Relaxed structures from a DFT study of S on O's site next to a vacancy of Zn in ZnO (P63mc)

They can include metastable forms, forms that only their symmetry keeps from distorting, and reference structures, such as a clean host or a free molecule. Many lattices were held, and may come from another functional. Learned potentials proposed many of the starting structures, and made any amorphous part.

A supercell with the defect (69 O, 1 S and 69 Zn atoms, charge -2), relaxed in r2SCAN:
139
Lattice="0 11.2078 -5.2115 8.0885 -8.4059 -5.2115 -8.0885 -8.4059 -5.2115" pbc="T T T"
O 0.002 -9.369 -13.65
O -0.046 -3.681 -13.588
Zn -0.018 -7.487 -13.059
O 1.619 -6.538 -13.092
Zn 1.62 -4.636 -13.082
Zn -1.636 -4.668 -13.016
Zn -3.271 -1.85 -13.011
Zn -0.022 -1.824 -12.996
Zn 3.258 -1.824 -12.996
O -4.608 0.761 -11.155
O -1.63 -10.292 -11.057
O -3.254 -7.477 -11.082
O -0.023 -13.076 -11.025
O 1.618 -10.307 -11.031
O -0.068 -7.529 -11.019
O -1.629 -4.692 -11.039
O 1.618 -4.584 -11.028
O -3.224 -1.932 -11.046
O -0.019 -1.832 -11.023
O 3.255 -1.832 -11.023
O 1.617 0.945 -11.05
O -1.587 0.961 -11.042
O 4.822 0.96 -11.042
Zn 1.618 -6.536 -10.682
Zn -0.056 -14.943 -10.37
Zn 1.618 -12.177 -10.405
Zn -1.642 -12.144 -10.404
Zn -0.007 -9.369 -10.414
Zn -1.636 -6.559 -10.42
Zn -3.243 -3.769 -10.409
Zn -0.019 -3.721 -10.448
Zn 3.253 -3.721 -10.448
Zn -4.868 -0.944 -10.423
Zn -1.669 -0.901 -10.446
Zn 1.618 -0.921 -10.435
Zn 4.904 -0.901 -10.446
Zn -3.281 1.885 -10.438
Zn 0.006 1.898 -10.446
Zn 3.229 1.899 -10.446
Zn 6.517 1.885 -10.436
O 1.618 -6.542 -8.575
O -3.25 -9.319 -8.483
O -4.862 -6.547 -8.473
O -0.017 -3.738 -8.462
O 3.252 -3.738 -8.462
O -1.635 -0.929 -8.459
O 1.618 -0.929 -8.454
O 4.871 -0.93 -8.46
O 0.005 1.884 -8.463
O 3.231 1.883 -8.462
O 1.618 4.673 -8.47
O -1.645 -12.119 -8.43
O 1.618 -12.138 -8.425
O -0.01 -9.355 -8.433
O 3.246 -9.355 -8.433
O -1.634 -6.541 -8.442
O 4.869 -6.541 -8.442
O -6.471 -3.756 -8.42
O -3.249 -3.758 -8.431
O 6.485 -3.758 -8.431
O -4.855 -0.964 -8.439
O -3.224 1.881 -8.45
O 6.46 1.881 -8.449
O -4.806 4.725 -8.378
O -1.599 4.68 -8.447
O 4.835 4.679 -8.446
Zn 0.025 -7.458 -7.888
Zn 3.212 -7.458 -7.887
Zn 1.617 -4.697 -7.911
Zn -0.012 -1.869 -7.868
Zn 3.249 -1.87 -7.867
Zn -4.893 -10.267 -7.798
Zn 1.619 -10.264 -7.815
Zn -1.662 -10.244 -7.796
Zn 4.898 -10.243 -7.795
Zn -3.252 -7.476 -7.801
Zn -4.858 -4.702 -7.793
Zn -1.618 -4.68 -7.82
Zn 4.854 -4.681 -7.822
Zn -6.471 -1.874 -7.8
Zn -3.237 -1.883 -7.82
Zn 6.473 -1.884 -7.82
Zn -4.834 0.917 -7.848
Zn -1.615 0.942 -7.845
Zn 1.616 0.944 -7.849
Zn 4.853 0.941 -7.846
Zn -3.214 3.736 -7.807
Zn 0.008 3.746 -7.819
Zn 3.225 3.745 -7.819
Zn 1.618 6.548 -7.817
Zn -1.586 6.556 -7.8
O 0.029 -7.455 -5.89
O 3.207 -7.454 -5.89
O 1.617 -4.665 -5.917
O -0.013 -1.873 -5.897
O 3.249 -1.873 -5.897
O -1.599 0.93 -5.869
O 1.618 0.929 -5.877
O -0.247 9.167 -5.945
O -3.166 -7.445 -5.834
O 6.401 -7.445 -5.834
O -4.83 -4.671 -5.815
O -1.607 -4.664 -5.847
O 4.842 -4.664 -5.847
O -3.223 -1.886 -5.846
O -4.785 0.876 -5.808
O -3.225 3.714 -5.828
O 0.011 3.72 -5.844
O 3.225 3.719 -5.844
O -1.629 6.473 -5.834
O 1.618 6.49 -5.843
S -6.472 -7.942 -5.64
Zn 1.618 -0.956 -5.297
Zn -4.798 -6.538 -5.162
Zn -1.567 -6.527 -5.214
Zn 1.618 -6.509 -5.235
Zn 4.803 -6.527 -5.213
Zn -3.212 -3.737 -5.192
Zn 0.019 -3.728 -5.246
Zn 3.216 -3.729 -5.246
Zn -4.845 -0.964 -5.202
Zn -1.61 -0.934 -5.231
Zn 4.847 -0.934 -5.231
Zn -3.218 1.847 -5.209
Zn 0.006 1.852 -5.229
Zn 3.229 1.851 -5.229
Zn -1.61 4.637 -5.197
Zn 1.618 4.651 -5.186
Zn 0.015 7.461 -5.211
O 1.618 -0.982 -3.357
O 0.016 -3.752 -3.286
O 3.22 -3.752 -3.286
O -1.602 -0.913 -3.272
O 0.009 1.859 -3.262
O -3.208 -3.712 -3.219
Zn 0.041 -1.861 -2.588
Zn -1.601 0.929 -2.591
Zn 1.617 0.872 -2.64
Zn 0.005 3.703 -2.58
